Relaxed surfaces of FeMn2N3 (P63/mmc)

Miller indices refer to the conventional cell with roughly a = 3.5 Å, c = 12.1 Å. A slab's termination, or an adsorbate's site, needn't be the most stable one. Unless it was free, the lattice is the bulk crystal's, which may come from another functional.

A (0001) slab (4 Fe, 8 Mn and 12 N atoms), relaxed in RPBE:
24
Lattice="3.4444 0 0 0 6.1058 0 0 0 24.4482" pbc="T T F"
N 1.722 0.969 7.19
N 0 4.022 7.19
Mn 0 1.978 7.294
Mn 1.722 5.031 7.294
Fe 1.722 1.037 9.156
N 0 2.051 9.22
Fe 0 4.09 9.156
N 1.722 5.104 9.22
N 1.722 0.991 11.196
Mn 0 2 11.217
N 0 4.044 11.196
Mn 1.722 5.053 11.217
Mn 1.722 1.052 13.231
Mn 0 4.105 13.231
N 0 2.062 13.252
N 1.722 5.115 13.252
N 1.722 1.002 15.228
N 0 4.055 15.228
Fe 0 2.015 15.292
Fe 1.722 5.068 15.292
Mn 1.722 1.075 17.154
Mn 0 4.128 17.154
N 0 2.084 17.259
N 1.722 5.137 17.259

A (0001) slab with H added as an adsorbate (8 Fe, 1 H, 16 Mn and 24 N atoms, net moment 0.1 μB), relaxed in RPBE with the first 32 atoms held:
49
Lattice="-6.8888 0 0 -3.4444 -6.1058 0 0 0 24.4482" pbc="T T F"
N -8.611 -5.137 5.94
N -5.167 -5.137 5.94
N -6.889 -2.084 5.94
N -3.444 -2.084 5.94
Mn -6.889 -4.128 6.044
Mn -3.444 -4.128 6.044
Mn -5.167 -1.075 6.044
Mn -1.722 -1.075 6.044
Fe -8.611 -5.068 7.906
Fe -5.167 -5.068 7.906
Fe -6.889 -2.015 7.906
Fe -3.444 -2.015 7.906
N -6.889 -4.055 7.97
N -3.444 -4.055 7.97
N -5.167 -1.002 7.97
N -1.722 -1.002 7.97
N -8.611 -5.115 9.946
N -5.167 -5.115 9.946
N -6.889 -2.062 9.946
N -3.444 -2.062 9.946
Mn -6.889 -4.105 9.967
Mn -3.444 -4.105 9.967
Mn -5.167 -1.052 9.967
Mn -1.722 -1.052 9.967
Mn -8.611 -5.053 11.981
Mn -5.167 -5.053 11.981
N -6.889 -4.044 12.002
N -3.444 -4.044 12.002
Mn -6.889 -2 11.981
Mn -3.444 -2 11.981
N -5.167 -0.991 12.002
N -1.722 -0.991 12.002
Fe -1.722 -1.078 13.903
N -5.167 -5.173 14.023
N -8.611 -5.108 13.98
N -6.907 -2.059 14.018
N -3.426 -2.059 14.018
Fe -5.166 -1.059 14.036
Fe -6.873 -4.105 14.064
Fe -3.46 -4.105 14.064
Mn -8.612 -5.032 15.882
Mn -5.167 -4.999 15.983
N -6.92 -4.046 16.046
N -3.413 -4.046 16.045
Mn -6.837 -1.982 15.961
Mn -3.494 -1.98 15.96
N -5.167 -0.924 16.045
N -1.721 -0.933 16.516
H -1.723 -0.997 17.548

A (0001) slab with OH added as an adsorbate (8 Fe, 1 H, 16 Mn, 24 N and 1 O atoms, net moment 0.3 μB), relaxed in RPBE with the first 32 atoms held:
50
Lattice="-6.8888 0 0 -3.4444 -6.1058 0 0 0 24.4482" pbc="T T F"
N -8.611 -5.137 5.94
N -5.167 -5.137 5.94
N -6.889 -2.084 5.94
N -3.444 -2.084 5.94
Mn -6.889 -4.128 6.044
Mn -3.444 -4.128 6.044
Mn -5.167 -1.075 6.044
Mn -1.722 -1.075 6.044
Fe -8.611 -5.068 7.906
Fe -5.167 -5.068 7.906
Fe -6.889 -2.015 7.906
Fe -3.444 -2.015 7.906
N -6.889 -4.055 7.97
N -3.444 -4.055 7.97
N -5.167 -1.002 7.97
N -1.722 -1.002 7.97
N -8.611 -5.115 9.946
N -5.167 -5.115 9.946
N -6.889 -2.062 9.946
N -3.444 -2.062 9.946
Mn -6.889 -4.105 9.967
Mn -3.444 -4.105 9.967
Mn -5.167 -1.052 9.967
Mn -1.722 -1.052 9.967
Mn -8.611 -5.053 11.981
Mn -5.167 -5.053 11.981
N -6.889 -4.044 12.002
N -3.444 -4.044 12.002
Mn -6.889 -2 11.981
Mn -3.444 -2 11.981
N -5.167 -0.991 12.002
N -1.722 -0.991 12.002
N -8.604 -5.105 13.97
N -5.173 -5.104 13.969
Fe -3.444 -4.105 14.018
N -6.889 -2.052 14.019
N -3.444 -2.037 13.967
Fe -5.184 -1.046 14.044
Fe -1.704 -1.046 14.045
Fe -6.888 -4.052 14.053
Mn -8.643 -5.031 15.899
Mn -5.133 -5.03 15.896
Mn -3.445 -1.983 15.873
N -5.151 -0.974 15.949
N -6.887 -4.104 15.952
N -3.444 -3.983 16.015
N -1.738 -0.972 15.951
Mn -6.89 -2.029 16.138
O -6.891 -2.142 17.974
H -6.928 -1.274 18.411

A (0001) slab (8 Fe, 16 Mn and 24 N atoms), relaxed in RPBE with the first 32 atoms held:
48
Lattice="-6.8888 0 0 -3.4444 -6.1058 0 0 0 24.4482" pbc="T T F"
N -8.611 -5.137 5.94
N -5.167 -5.137 5.94
N -6.889 -2.084 5.94
N -3.444 -2.084 5.94
Mn -6.889 -4.128 6.044
Mn -3.444 -4.128 6.044
Mn -5.167 -1.075 6.044
Mn -1.722 -1.075 6.044
Fe -8.611 -5.068 7.906
Fe -5.167 -5.068 7.906
Fe -6.889 -2.015 7.906
Fe -3.444 -2.015 7.906
N -6.889 -4.055 7.97
N -3.444 -4.055 7.97
N -5.167 -1.002 7.97
N -1.722 -1.002 7.97
N -8.611 -5.115 9.946
N -5.167 -5.115 9.946
N -6.889 -2.062 9.946
N -3.444 -2.062 9.946
Mn -6.889 -4.105 9.967
Mn -3.444 -4.105 9.967
Mn -5.167 -1.052 9.967
Mn -1.722 -1.052 9.967
Mn -8.611 -5.053 11.981
Mn -5.167 -5.053 11.981
N -6.889 -4.044 12.002
N -3.444 -4.044 12.002
Mn -6.889 -2 11.981
Mn -3.444 -2 11.981
N -5.167 -0.991 12.002
N -1.722 -0.991 12.002
N -8.612 -5.104 13.978
N -5.167 -5.104 13.978
Fe -6.89 -4.09 14.041
Fe -3.445 -4.091 14.04
N -3.445 -2.051 13.978
N -6.89 -2.049 13.978
Fe -5.167 -1.036 14.044
Fe -1.725 -1.036 14.043
Mn -8.612 -5.029 15.905
Mn -5.167 -5.029 15.905
Mn -6.89 -1.98 15.903
Mn -3.447 -1.977 15.906
N -6.889 -4.019 16.009
N -3.446 -4.017 16.013
N -5.167 -0.967 16.008
N -1.726 -0.967 16.009
